Relaxed surfaces of NaAsSe2 (Pc)

Miller indices refer to the conventional cell with roughly a = 5.9 Å, b = 5.8 Å, c = 5.8 Å, beta = 93.0°. A slab's termination, or an adsorbate's site, needn't be the most stable one. Unless it was free, the lattice is the bulk crystal's, which may come from another functional.

A (100) slab (6 As, 6 Na and 12 Se atoms), relaxed in r2SCAN+rVV10 with the first 8 atoms held:
24
Lattice="5.8337 0 0 0 5.8902 0 0 0 29.7597" pbc="T T F"
Se 5.517 1.136 13.385
Se 2.6 4.755 13.385
As 2.121 1.257 13.844
As 5.038 4.633 13.844
Se 2.253 1.419 16.16
Se 5.17 4.471 16.16
Na 5.168 1.516 16.375
Na 2.251 4.374 16.375
Se 0.185 1.059 7.39
Se 3.102 4.831 7.39
As 2.562 1.279 7.933
As 5.479 4.612 7.933
Se 2.677 1.43 10.271
Na 5.594 1.508 10.349
Na 2.677 4.382 10.349
Se 5.594 4.461 10.271
Se 5.105 1.144 19.366
Se 2.188 4.746 19.366
As 1.682 1.266 19.835
As 4.599 4.624 19.835
Se 1.793 1.397 22.187
Na 4.707 1.548 22.238
Na 1.79 4.342 22.238
Se 4.709 4.493 22.187

A (010) slab (6 As, 6 Na and 12 Se atoms), relaxed in r2SCAN+rVV10:
24
Lattice="5.8337 0 0 -0.4014 5.9751 0 0 0 29.6327" pbc="T T F"
Se 3.05 2.618 7.36
Na 0.132 2.911 7.493
As 2.926 0.329 7.681
Se 0.092 5.899 7.795
Se 3.008 5.879 10.106
As 0.008 0.344 10.203
Se 0.142 2.666 10.374
Na 3.057 2.891 10.374
Na 0.137 2.917 13.326
Se 3.056 2.689 13.371
As 2.917 0.374 13.558
Se 0.08 5.903 13.661
Se 2.997 5.903 15.971
As 0 0.374 16.075
Se 0.139 2.689 16.262
Na 3.054 2.917 16.307
Se 3.059 2.666 19.259
Na 0.14 2.891 19.259
As 2.925 0.344 19.429
Se 0.091 5.879 19.526
Se 3.009 5.899 21.838
As 0.009 0.329 21.952
Na 3.048 2.911 22.14
Se 0.134 2.618 22.273

A (210) slab (8 As, 8 Na and 16 Se atoms), relaxed in r2SCAN+rVV10 with the first 14 atoms held:
32
Lattice="5.8337 0 0 -0.4014 13.2091 0 0 0 26.6789" pbc="T T F"
Se 2.6 4.349 11.102
Na 2.251 10.615 11.276
As 5.038 4.448 11.566
Se 2.253 7.882 12.42
Na 5.168 8.066 12.568
Se 5.517 1.121 12.739
As 2.121 1.437 13.093
Se 5.17 5.35 13.705
Se 2.198 12.304 13.766
Na 2.251 5.361 13.94
As 4.637 12.404 14.231
Se 2.253 2.629 15.085
Na 5.168 2.813 15.233
Se 5.115 9.077 15.403
Se -0.227 11.496 7.523
As 2.15 11.937 7.881
Se 2.694 9.595 8.519
As 5.065 9.686 9.081
Se 2.651 0.067 9.79
Na 5.569 0.038 9.879
Se 5.525 6.319 10.071
As 2.099 6.669 10.432
Se 5.173 10.659 11.236
As 1.703 9.386 15.748
Se 5.155 0.114 16.415
Se 2.215 7.046 16.432
Na 2.235 0.07 16.491
As 4.626 7.142 16.883
Se 1.823 10.579 17.779
Na 4.737 10.716 17.801
Se 4.733 7.943 19.083
Na 1.815 8.05 19.13

A (110) slab (6 As, 6 Na and 12 Se atoms), relaxed in r2SCAN+rVV10 with the first 10 atoms held:
24
Lattice="5.8337 0 0 -0.4014 8.3902 0 0 0 27.1965" pbc="T T F"
Na 2.653 1.115 11.397
Se 5.517 5.103 11.605
As 2.121 5.515 11.84
Se 2.6 3.508 13.222
Se 2.253 7.278 13.35
Na 5.168 7.499 13.432
As 5.038 3.75 13.631
Se 5.17 5.285 15.372
Na 2.251 5.37 15.592
Se 5.517 0.967 15.799
Se 0.139 0.7 7.541
As 2.524 1.2 7.753
Se 2.633 3.084 9.108
Se 2.664 7.568 9.121
Na 5.552 3.146 9.247
As 5.043 7.861 9.588
Se 5.568 1.077 11.312
As 2.107 1.397 16.032
Se 2.222 7.76 17.414
Se 2.222 3.151 17.589
Na 5.139 3.315 17.551
As 4.63 7.992 17.816
Se 5.139 1.056 19.647
Na 2.221 1.177 19.661
